Relaxed surfaces of Ca2GeAl3 (Cm)

Miller indices refer to the conventional cell with roughly a = 10.9 Å, b = 4.5 Å, c = 7.7 Å, beta = 134.8°. A slab's termination, or an adsorbate's site, needn't be the most stable one. Unless it was free, the lattice is the bulk crystal's, which may come from another functional.

A (20-1) slab (6 Al, 4 Ca and 2 Ge atoms), relaxed in r2SCAN with the first 6 atoms held:
12
Lattice="4.4456 0 0 -2.2228 5.3577 0 0 0 24.0396" pbc="T T F"
Ca 2.223 3.308 6.208
Al 2.223 0.161 6.475
Al 0 1.089 7.529
Al 0 3.662 8.493
Ge 2.223 4.642 9.625
Ca 2.223 1.523 9.728
Ca 0 3.785 11.868
Al 0 0.635 11.955
Al 2.223 1.574 13.043
Al 2.223 4.162 14.023
Ge 0 5.077 15.062
Ca 0 1.897 15.275

A (20-1) slab with O added as an adsorbate (18 Al, 12 Ca, 6 Ge and 1 O atoms), relaxed in r2SCAN with the first 18 atoms held:
37
Lattice="-6.6683 5.3577 0 -6.6683 -5.3577 0 0 0 24.0396" pbc="T T F"
Ca -6.668 -3.357 6.257
Ca -8.891 2 6.257
Ca -4.446 2 6.257
Ge -11.114 -0.192 6.466
Ge -6.668 -0.192 6.466
Ge -2.223 -0.192 6.466
Al -8.891 -1.094 7.528
Al -4.446 -1.094 7.528
Al -6.668 4.263 7.528
Al -11.114 1.658 8.465
Al -6.668 1.658 8.465
Al -2.223 1.658 8.465
Al -6.668 -4.617 9.576
Al -8.891 0.74 9.576
Al -4.446 0.74 9.576
Ca -11.114 -1.51 9.728
Ca -6.668 -1.51 9.728
Ca -2.223 -1.51 9.728
Ge -8.889 -0.609 11.902
Ge -4.447 -0.609 11.902
Ca -11.13 1.545 11.866
Ca -2.206 1.545 11.866
Ca -6.668 1.565 11.921
Ge -6.668 4.662 11.956
Al -6.668 -1.7 12.864
Al -11.057 -1.591 13.11
Al -2.28 -1.591 13.11
Al -6.668 -4.291 14.061
Al -8.965 1.192 14.054
Al -4.372 1.192 14.054
Al -6.668 0.193 14.909
Al -11.08 0.182 15.163
Al -2.256 0.182 15.163
Ca -6.668 3.403 15.327
Ca -8.611 -1.991 15.578
Ca -4.725 -1.99 15.578
O -6.668 -1.084 16.128

A (20-1) slab with O added as an adsorbate (18 Al, 12 Ca, 6 Ge and 1 O atoms), relaxed in r2SCAN with the first 18 atoms held:
37
Lattice="-6.6683 5.3577 0 -6.6683 -5.3577 0 0 0 24.0396" pbc="T T F"
Ca -8.891 -2.05 6.208
Ca -4.446 -2.05 6.208
Ca -6.668 3.308 6.208
Al -11.114 0.161 6.475
Al -6.668 0.161 6.475
Al -2.223 0.161 6.475
Al -6.668 -4.269 7.529
Al -8.891 1.089 7.529
Al -4.446 1.089 7.529
Al -11.114 -1.696 8.493
Al -6.668 -1.696 8.493
Al -2.223 -1.696 8.493
Ge -8.891 -0.716 9.625
Ge -4.446 -0.716 9.625
Ge -6.668 4.642 9.625
Ca -11.114 1.523 9.728
Ca -6.668 1.523 9.728
Ca -2.223 1.523 9.728
Ca -6.668 -1.58 11.839
Al -6.668 -4.641 11.928
Al -8.894 0.578 11.925
Al -4.443 0.578 11.925
Ca -11.22 -1.588 11.993
Ca -2.117 -1.588 11.993
Al -6.668 1.492 13.002
Al -11.054 1.573 13.017
Al -2.282 1.573 13.017
Al -8.931 -1.241 13.992
Al -4.406 -1.241 13.992
Al -6.668 3.957 14.7
Ge -6.668 -0.457 14.884
Ge -11.07 -0.168 14.996
Ge -2.267 -0.168 14.996
Ca -6.668 -3.506 15.188
Ca -8.574 1.819 15.595
Ca -4.763 1.819 15.595
O -6.668 2.777 16.015

A (20-1) slab (18 Al, 12 Ca and 6 Ge atoms), relaxed in r2SCAN with the first 18 atoms held:
36
Lattice="-6.6683 5.3577 0 -6.6683 -5.3577 0 0 0 24.0396" pbc="T T F"
Ca -6.668 -3.357 6.257
Ca -8.891 2 6.257
Ca -4.446 2 6.257
Ge -11.114 -0.192 6.466
Ge -6.668 -0.192 6.466
Ge -2.223 -0.192 6.466
Al -8.891 -1.094 7.528
Al -4.446 -1.094 7.528
Al -6.668 4.263 7.528
Al -11.114 1.658 8.465
Al -6.668 1.658 8.465
Al -2.223 1.658 8.465
Al -6.668 -4.617 9.576
Al -8.891 0.74 9.576
Al -4.446 0.74 9.576
Ca -11.114 -1.51 9.728
Ca -6.668 -1.51 9.728
Ca -2.223 -1.51 9.728
Ge -8.891 -0.646 11.938
Ge -4.445 -0.646 11.938
Ca -11.113 1.56 11.855
Ca -6.668 1.56 11.853
Ca -2.223 1.56 11.855
Ge -6.668 4.712 11.94
Al -11.113 -1.631 13.014
Al -6.668 -1.627 13.014
Al -2.224 -1.631 13.014
Al -6.668 -4.188 14.029
Al -8.887 1.168 14.03
Al -4.449 1.168 14.03
Al -11.113 0.224 15.042
Al -2.224 0.224 15.042
Al -6.668 0.218 15.053
Ca -8.894 -1.984 15.318
Ca -4.443 -1.985 15.318
Ca -6.668 3.376 15.315
